Relaxed structures: amorphous Si58Ca37Al5 oxynitride with 44% N

A learned potential made each cell by melting and quenching, and DFT then relaxed it at 0 K.

A cell of the glass, with its volume free (Al2Ca17N26O33Si26), relaxed in r2SCAN+rVV10:
104
Lattice="11.0637 0 0 0 11.0637 0 0 0 11.0637" pbc="T T T"
Si 8.519 7.648 0.064
N 0.851 1.337 0.354
N 4.038 6.475 0.502
O 9.242 1.084 0.563
Si 10.479 2.152 0.561
N 3.349 2.787 0.64
N 6.121 1.707 0.684
O 9.984 7.502 0.855
Ca 6.29 10.398 0.938
Si 2.226 1.604 1.289
O 7.49 7.738 1.372
O 3 0.235 1.736
O 0.106 9.754 1.678
O 10.474 2.975 1.994
Ca 10.68 5.399 2.047
Ca 2.455 9.147 2.042
O 7.488 3.796 2.131
Si 6.522 2.342 2.15
Si 4.274 6.485 2.198
Al 3.456 3.597 2.341
O 5.822 5.78 2.313
Si 10.659 8.327 2.314
O 3.25 5.291 2.741
N 0.855 7.325 2.685
Ca 9.566 0.039 2.775
N 2.017 2.498 2.848
N 7.496 1.256 3.027
N 5.081 2.953 2.956
Si 8.005 7.695 2.959
Si 7.043 5.07 3.104
O 8.38 6.048 3.07
N 4.175 7.874 3.157
N 9.285 8.716 3.279
Si 0.438 2.753 3.364
N 5.658 10.361 3.573
Ca 3.794 0.816 3.848
O 6.826 7.931 4.041
O 10.794 1.474 4.109
O 11.029 4.151 4.055
Si 5.318 8.752 4.133
Ca 8.751 2.759 4.205
Si 6.662 0.477 4.324
Ca 2.038 6.447 4.471
Si 5.403 3.359 4.57
N 6.745 4.516 4.668
O 4.027 4.108 5.135
N 5.793 1.839 5.224
O 3.008 10.703 5.579
N 7.757 0.309 5.665
N 5.046 8.738 5.801
Ca 8.579 9.175 5.833
Ca 0.934 0.572 6.088
Ca 10.409 4.296 6.28
O 0.594 6.2 6.252
Si 7.289 4.618 6.429
Si 7.084 1.717 6.459
O 1.026 2.913 6.509
N 8.138 3.112 6.482
Si 3.915 9.72 6.512
O 10.786 9.779 6.525
Si 4.091 4.677 6.674
O 3.546 6.248 6.658
N 8.144 5.973 6.985
N 5.726 4.679 7.17
Ca 6.061 7.257 7.333
O 2.822 8.737 7.35
Si 1.934 2.743 7.834
N 3.437 3.6 7.806
Si 0.351 6.465 7.819
N 6.209 1.789 7.939
Si 3.032 7.227 7.928
O 7.552 8.75 7.929
O 4.55 10.517 7.865
O 1.967 1.153 8.067
Si 10.608 9.329 8.054
N 10.185 7.661 8.189
Al 5.249 3.315 8.351
Si 8.965 6.375 8.441
N 10.339 5.214 8.524
O 9.413 10.396 8.622
Si 5.553 0.437 8.727
N 1.764 6.544 8.729
O 4.306 7.275 9.003
Si 7.926 9.783 9.089
O 1.208 3.47 9.154
O 0.689 9.53 9.189
Ca 2.649 10.656 9.42
N 6.845 10.908 9.598
O 4.439 1.096 9.817
Si 11.028 4.318 9.785
Ca 7.759 2.037 10.032
N 8.165 6.495 9.97
N 5.383 3.734 10.086
Ca 2.97 4.718 10.17
O 9.955 3.223 10.441
Si 4.174 7.882 10.632
O 8.524 9.179 10.566
Ca 0.934 7.48 10.65
Ca 10.55 10.548 10.743
O 2.804 8.766 10.813
Si 4.812 2.362 10.91
O 5.468 8.749 10.857
O 0.599 5.154 11.028
Ca 6.244 5.614 11.029

A cell of the glass, with its volume free (Al2Ca16N26O32Si26), relaxed in r2SCAN+rVV10:
102
Lattice="10.8724 0 0 0 10.8724 0 0 0 10.8724" pbc="T T T"
N 7.774 9.475 0.027
N 9.749 0.608 0.056
O 5.297 8.069 0.069
Ca 1.447 6.252 0.172
O 10.326 7.364 0.333
N 4.516 10.576 0.323
N 4.934 5.47 0.444
Ca 0.858 3.034 0.453
N 9.872 4.699 0.711
Al 6.747 5.445 0.818
Si 3.717 1.083 0.85
N 4.72 2.549 0.97
N 7.354 3.685 0.966
O 7.228 1.012 1.233
Al 7.155 8.357 1.24
Si 4.554 9.135 1.182
Si 9.5 6.305 1.258
O 0.911 10.228 1.297
Si 6.388 2.417 1.533
Si 10.442 0.309 1.55
N 3.03 8.515 1.553
N 7.825 6.699 1.704
O 1.629 5.162 2.138
Si 2.231 9.887 2.138
O 0.027 1.762 2.215
N 5.783 8.823 2.387
N 3.159 0.521 2.505
Ca 3.456 6.492 2.736
O 9.606 10.331 2.698
Ca 9.038 3.228 2.776
O 10.241 6.464 2.764
O 6.554 2.457 3.154
Si 0.651 5.524 3.406
Ca 7.695 0.393 3.497
O 1.7 9.411 3.635
Ca 10.455 8.529 3.718
Si 4.01 0.703 4.017
Si 5.723 9.19 4.049
N 10.782 4.224 4.192
O 4.935 5.692 4.211
Ca 7.366 6.48 4.167
Ca 0.885 2.002 4.314
N 1.492 6.641 4.345
N 5.504 10.861 4.334
O 9.36 1.794 4.679
O 3.869 2.212 4.697
O 8.086 4.375 4.687
N 4.246 8.318 4.708
N 7.317 8.779 4.673
Si 2.772 9.245 4.897
Ca 5.889 3.605 4.994
O 3.056 10.818 5.165
Si 9.58 4.638 5.294
Si 4.606 6.705 5.46
O 9.419 6.296 5.558
O 0.024 0.108 5.875
Si 9.47 0.987 6.046
Si 1.688 6.948 5.957
N 1.731 8.729 6.121
Si 8.13 9.153 6.104
O 8.185 10.813 6.061
Si 3.357 2.453 6.337
N 6.036 6.706 6.324
O 1.755 2.454 6.4
O 3.246 6.531 6.425
N 9.791 8.654 6.4
Ca 5.758 0.195 6.72
Si 0.341 9.598 6.717
N 4.203 3.871 6.78
O 9.798 4.21 6.861
Si 9.998 6.952 6.994
N 6.675 2.629 7.326
N 0.744 6.534 7.29
Si 5.906 7.819 7.547
O 7.227 8.874 7.483
N 4.038 1.451 7.624
N 9.445 1.691 7.553
O 4.765 8.976 7.739
Si 5.068 2.868 7.895
Ca 7.408 5.209 8.004
Si 10.068 3.184 8.121
Ca 2.374 4.768 8.064
O 9.013 6.826 8.226
Ca 2.647 8.549 8.331
O 0.71 9.869 8.275
Si 7.879 2.021 8.402
Ca 1.736 1.219 8.64
O 0.624 3.282 8.847
O 5.789 6.835 8.883
N 8.737 3.363 9.197
N 7.326 0.807 9.365
O 5.071 3.622 9.362
O 3.215 6.837 9.61
Ca 5.91 9.961 9.574
Ca 9.609 8.813 9.68
O 7.657 5.515 10.176
Si 4.731 6.727 10.161
O 2.72 4.223 10.462
Si 8.534 4.187 10.655
Si 8.103 0.286 10.813
O 2.44 1.467 10.799
Si 4.281 3.898 10.792

A cell of the glass, with its volume free (Al3Ca16N25O33Si25), relaxed in r2SCAN+rVV10:
102
Lattice="10.9799 0 0 0 10.9799 0 0 0 10.9799" pbc="T T T"
Si 8.621 8.224 0.068
O 3.9 8.316 0.34
N 6.952 1.106 0.539
Si 6.538 10.426 0.622
Si 1.765 1.423 0.65
O 7.937 9.568 0.84
Ca 9.839 10.934 0.911
N 8.836 6.923 1.121
Ca 4.958 4.619 1.23
O 0.812 2.629 1.252
Ca 8.929 4.225 1.364
N 5.973 7.139 1.67
Ca 0.102 7.214 1.7
Si 4.821 8.377 1.763
O 6.705 3.403 1.943
N 5.452 10.006 1.893
O 2.294 0.702 2.035
Si 7.325 1.906 2.047
O 8.977 1.998 1.964
O 0.242 4.948 1.963
Si 7.497 6.71 2.063
Si 0.883 3.597 2.628
O 4.656 1.514 2.826
N 2.615 3.663 2.909
N 3.662 8.154 2.938
O 7.842 5.535 3.042
Al 3.058 1.886 3.137
O 9.967 10.121 3.11
Si 5.465 0.152 3.215
N 6.994 0.869 3.406
O 4.55 5.354 3.549
Ca 2.363 9.882 3.598
N 0.668 8.186 3.852
Ca 9.361 1.141 4.028
N 0.241 2.893 4.028
Si 4.015 6.968 4.022
Si 3.127 4.68 4.182
Si 10.202 8.979 4.213
O 8.931 7.882 4.337
N 2.439 6.195 4.411
Ca 6.621 4.671 4.584
O 4.877 10.477 4.591
O 2.502 1.299 4.717
O 8.012 2.959 4.799
Si 1.155 7.093 5.067
Al 6.932 1.651 5.173
Si 1.071 2.012 5.223
O 5.027 7.314 5.236
O 0.168 0.647 5.428
Si 9.099 6.874 5.682
Ca 6.847 9.23 5.662
Ca 9.74 3.885 5.76
N 3.392 4.118 5.778
O 8.232 5.53 5.784
N 10.769 6.308 5.819
O 10.277 9.386 5.824
O 5.434 2.309 5.953
N 7.847 0.433 6.109
O 2.052 7.795 6.33
Ca 3.853 0.354 6.435
N 1.1 2.708 6.747
Si 4.75 3.571 6.739
Si 10.957 10.593 6.706
O 8.412 7.715 6.887
O 5.729 4.82 6.995
Si 2.3 3.793 7.122
Ca 4.078 6.676 7.115
N 1.458 10.158 7.476
Si 8.468 0.994 7.558
O 9.038 2.627 7.643
Al 0.142 5.981 7.636
Si 1.676 8.494 7.822
N 5.99 9.413 7.754
N 9.926 0.157 7.936
O 1.681 5.122 7.893
N 3.663 3.227 8.056
Ca 7.495 5.851 8.096
O 9.726 5.056 8.284
O 0.339 7.602 8.276
Ca 9.486 8.889 8.456
N 4.389 0.678 8.679
Si 5.89 10.85 8.712
N 7.211 1.013 8.798
Ca 0.793 1.334 8.789
N 2.894 8.107 8.907
Si 9.423 3.54 8.995
Si 6.274 8.511 9.207
O 5.264 7.128 9.287
Si 4.081 2.193 9.388
N 7.774 7.878 9.628
O 10.848 3.175 9.659
Si 7.016 2.176 10.097
O 5.461 2.843 10.061
N 8.113 3.488 10.058
Si 3.753 7.241 10.068
Ca 3.202 10.178 10.107
N 5.813 9.878 10.184
N 2.802 2.165 10.515
Ca 1.636 4.287 10.502
O 3.363 5.788 10.668
O 10.133 8.812 10.817
O 0.943 0.266 10.854

A cell of the glass, with its volume free (Al2Ca17N26O33Si26), relaxed in r2SCAN+rVV10:
104
Lattice="11.1879 0 0 0 11.1879 0 0 0 11.1879" pbc="T T T"
Ca 0 2.703 0.285
Si 0.949 9.744 0.392
O 5.391 10.516 0.441
N 1.279 0.266 0.642
Si 2.022 4.816 0.741
O 5.792 7.46 0.696
N 2.036 8.463 0.776
N 9.661 1.122 0.975
O 4.574 1.803 0.999
Ca 6.651 3.803 0.977
N 10.576 9.75 0.975
O 7.04 1.303 1.237
N 10.82 7.008 1.304
N 2.277 3.247 1.364
O 8.168 8.062 1.429
Si 5.55 0.541 1.468
Si 10.917 0.152 1.558
Ca 4.391 8.952 1.711
O 2.185 6.017 1.866
Si 3.77 2.883 2.023
Si 6.807 7.306 1.968
Si 1.228 7.356 1.976
Al 9.788 8.476 1.957
Si 8.486 1.465 2.097
O 4.802 4.1 2.23
Ca 9.48 5.207 2.29
O 7.24 5.78 2.384
O 8.476 3.049 2.631
N 5.245 11.041 2.967
N 0.039 0.258 3.202
O 6.056 8.096 3.164
O 3.68 1.973 3.384
N 1.135 8.008 3.528
N 8.482 0.665 3.623
N 9.653 9.086 3.796
Ca 5.736 5.14 3.993
Si 9.899 10.83 4.015
Si 4.375 0.67 4.137
Ca 1.555 1.628 4.15
Ca 6.968 9.927 4.19
Al 8.552 2.521 4.401
N 10.083 6.398 4.473
Si 10.883 7.942 4.489
O 6.795 3.173 4.655
N 10.296 3.325 4.814
O 3.107 11.083 4.801
O 5.449 0.997 5.38
Si 10.187 5.037 5.419
Ca 2.326 8.944 5.374
O 9.965 11.167 5.622
O 3.143 2.602 5.739
O 6.203 6.665 5.681
Si 6.356 2.249 5.94
O 4.245 4.981 5.907
O 0.123 8.377 6.043
Si 0.075 3.087 6.221
Ca 8.237 7.124 6.276
N 8.074 1.987 6.411
O 0.459 4.698 6.385
N 8.83 4.919 6.429
N 7.554 10.339 6.51
Si 8.729 0.325 6.62
N 0.768 1.62 6.632
Si 3.877 3.59 6.733
Si 5.116 6.142 6.744
O 3.94 7.328 6.876
Ca 2.97 0.804 7.057
N 5.483 2.952 7.224
Si 8.647 3.516 7.29
O 3.375 9.798 7.345
O 10.221 2.992 7.704
O 9.645 0.465 8.046
Si 10.993 1.46 8.03
Si 4.122 8.521 7.981
Si 7.247 9.682 8.018
O 3.04 3.744 8.102
O 5.756 8.897 8.115
N 5.664 5.565 8.202
O 8.375 8.512 8.315
Ca 10.765 8.655 8.297
Si 6.105 3.967 8.565
N 7.841 3.706 8.744
Ca 1.423 5.108 8.778
O 7.139 10.777 9.224
O 3.053 0.718 9.515
N 0.479 1.487 9.515
N 3.666 8.165 9.558
Ca 4.88 10.605 9.604
N 0.832 7.182 9.704
N 1.263 9.81 9.834
N 9.54 6.068 9.906
O 5.557 3.398 9.99
Si 1.568 0.336 10.097
Si 8.481 4.76 10.085
Si 2.09 8.231 10.14
Ca 8.337 1.32 10.162
Ca 3.48 2.845 10.201
Ca 4.881 6.133 10.33
Ca 7.772 7.62 10.358
O 3.039 5.047 10.662
O 7.126 5.465 10.676
Si 10.955 6.324 10.821
O 8.908 3.576 11.13
N 0.501 4.83 11.17

A cell of the glass, with its volume free (Al2Ca16N26O32Si26), relaxed in r2SCAN+rVV10:
102
Lattice="11.0243 0 0 0 11.0243 0 0 0 11.0243" pbc="T T T"
O 10.025 2.926 0.032
O 10.029 0.263 0.101
O 9.152 5.288 0.149
O 6.46 6.019 0.193
Ca 10.145 9.005 0.428
Si 6.707 2.823 0.461
O 3.514 5.127 0.469
O 5.59 10.256 0.534
Si 8.086 6.471 0.621
Ca 2.949 10.928 0.711
Ca 2.444 3.194 0.788
O 0.766 4.722 0.764
Si 10.271 4.323 0.902
Al 8.57 0.668 0.988
O 5.152 2.706 1.038
N 7.395 3.707 1.667
Ca 1.925 6.449 1.721
N 8.122 10.101 1.917
Si 6.333 10.265 2.088
Ca 5.345 5.072 2.153
N 8.142 6.855 2.236
N 3.349 1.502 2.327
O 8.937 1.626 2.365
Si 4.961 1.868 2.516
O 2.37 9.547 2.523
N 9.931 4.103 2.551
O 10.693 9.762 2.633
Si 8.523 3.148 2.737
N 5.951 8.721 2.7
Si 7.546 8.253 2.911
N 5.911 0.565 3.003
O 1.618 3.291 3.006
O 3.58 5.962 3.212
Si 9.193 10.098 3.323
O 0.649 5.704 3.534
Si 1.147 10.077 3.453
Si 2.344 1.895 3.593
O 5.247 3.128 3.569
Si 0.313 4.126 3.558
N 1.151 0.722 3.789
Ca 9.752 6.627 4.001
Ca 4.238 9.433 4.144
N 8.581 8.756 4.173
O 8.182 3.229 4.374
O 9.435 0.237 4.457
Si 3.625 5.996 4.83
O 1.043 9.287 4.847
Al 10.864 1.304 4.879
N 10.861 3.202 4.976
N 3.138 2.347 5.063
Si 4.715 3.295 5.135
O 4.084 7.534 5.297
Ca 7.291 1.202 5.41
N 4.749 4.911 5.527
Si 9.282 3.591 5.618
O 2.238 5.786 5.688
N 9.249 5.239 5.997
Ca 9.987 9.538 6.072
O 10.736 7.453 6.151
N 5.359 2.197 6.307
Ca 2.018 7.909 6.284
Si 3.803 1.437 6.414
O 10.978 0.666 6.538
O 6.25 9.496 6.626
N 3.773 10.796 6.72
Ca 1.83 3.994 6.826
N 8.861 2.569 6.865
Si 10.053 6.278 6.924
Ca 5.45 6.597 7.035
N 8.55 10.968 7.353
Si 9.673 1.21 7.494
Si 4.884 9.853 7.588
O 2.982 2.215 7.668
Si 7.438 9.86 7.789
O 8.285 8.407 7.937
N 4.193 8.432 8.192
Ca 1.735 0.59 8.483
O 1.42 7.972 8.534
Ca 4.927 2.896 8.556
N 7.354 5.944 8.628
N 10.111 6.39 8.615
N 10.529 1.696 8.842
N 6.172 10.261 8.927
Ca 9.011 3.815 8.957
Si 8.487 7.142 9.015
N 4.709 5.311 9.075
N 1.831 5.426 9.14
Si 2.859 8.49 9.227
Si 0.698 6.672 9.418
Si 6.258 5.287 9.707
O 2.489 9.917 9.838
O 4.578 1.126 9.951
O 6.686 3.682 10.013
Si 3.306 5.702 9.972
Si 5.92 0.316 10.27
O 3.333 7.397 10.406
Ca 5.682 8.221 10.412
Si 10.794 1.567 10.462
N 8.312 7.779 10.565
O 1.358 1.456 10.786
N 7.202 1.264 10.935
O 0.454 7.344 10.872

A cell of the glass, with its volume free (Al2Ca16N24O31Si24), relaxed in r2SCAN+rVV10:
97
Lattice="10.8972 0 0 0 10.8972 0 0 0 10.8972" pbc="T T T"
O 8.876 1.852 0.071
O 8.027 8.485 0.297
O 3.201 0.917 0.39
Al 3.39 10.024 0.428
O 2.372 5.165 0.737
N 0.898 7.433 0.776
Si 3.696 4.199 0.892
N 10.691 10.652 0.867
Ca 8.366 10.695 1.019
N 5.177 4.958 1.099
Ca 9.596 6.888 1.212
O 5.08 9.749 1.205
Si 6.498 3.96 1.339
Ca 5.179 7.188 1.316
Ca 9.919 3.251 1.424
Si 1.856 6.43 1.677
N 7.874 4.829 1.793
Si 2.984 1.478 1.899
N 2.353 9.735 1.99
Si 0.876 10.593 2.123
N 3.444 3.109 2.237
O 1.408 1.344 2.361
N 6.217 2.632 2.485
N 3.18 7.059 2.497
O 0.794 5.62 2.736
O 8.933 1.194 2.824
Si 5.132 10.319 2.782
N 4.163 0.846 2.988
Si 3.014 8.591 3.151
Si 8.246 5.206 3.346
Si 7.338 1.644 3.361
Si 4.678 2.495 3.375
N 6.702 10.867 3.366
N 9.308 6.714 3.629
N 0.097 10.317 3.667
N 9.637 4.225 3.816
N 4.534 9.104 3.802
Si 10.643 5.644 3.95
Si 9.848 0.595 4.163
O 7.157 5.808 4.443
O 1.977 8.543 4.495
N 7.71 2.456 4.745
Ca 1.767 2.433 4.78
Si 8.2 7.084 4.948
Si 7.205 10.113 4.887
Si 9.254 3.029 5.019
Si 1.096 9.848 5.008
N 10.471 1.855 5.061
N 4.396 2.607 5.061
N 7.307 8.464 5.05
O 8.787 10.623 5.076
O 0.391 5.715 5.438
Ca 4.253 0.107 5.453
O 2.036 0.177 5.493
Ca 5.218 7.44 5.629
O 6.398 10.805 6.111
O 9.231 3.8 6.449
O 0.427 9.274 6.388
N 8.882 6.746 6.496
Ca 6.688 2.21 6.695
Si 3.888 2.852 6.728
Al 10.055 5.321 6.717
Ca 1.647 7.308 6.655
O 2.439 3.577 6.813
Ca 9.15 9.312 6.957
O 6.223 6.27 7.286
O 3.738 8.137 7.256
O 3.77 1.302 7.393
O 5.035 3.47 7.718
Si 7.661 6.772 7.762
Ca 2.076 10.647 7.961
Ca 10.104 2.613 8.241
N 10.815 4.958 8.301
O 7.92 2.262 8.527
N 7.679 8.31 8.476
O 8.178 5.655 8.937
Si 3.58 8.004 8.94
N 2.079 7.128 9.012
O 0.417 0.929 9.129
Ca 2.09 4.735 9.07
Ca 5.708 5.046 9.243
Si 9.803 5.638 9.445
O 9.346 10.055 9.513
Ca 4.526 1.668 9.558
N 10.089 7.373 9.628
O 0.915 9.397 9.636
N 3.663 9.615 9.572
Si 8.777 8.482 9.728
O 4.798 7.204 9.763
Ca 6.012 9.379 9.757
Si 0.883 7.773 10.048
Si 7.556 1.988 10.067
Si 10.827 10.626 10.112
O 6.599 0.669 10.222
O 3.659 3.558 10.278
O 6.678 3.273 10.678
O 9.999 4.921 10.871
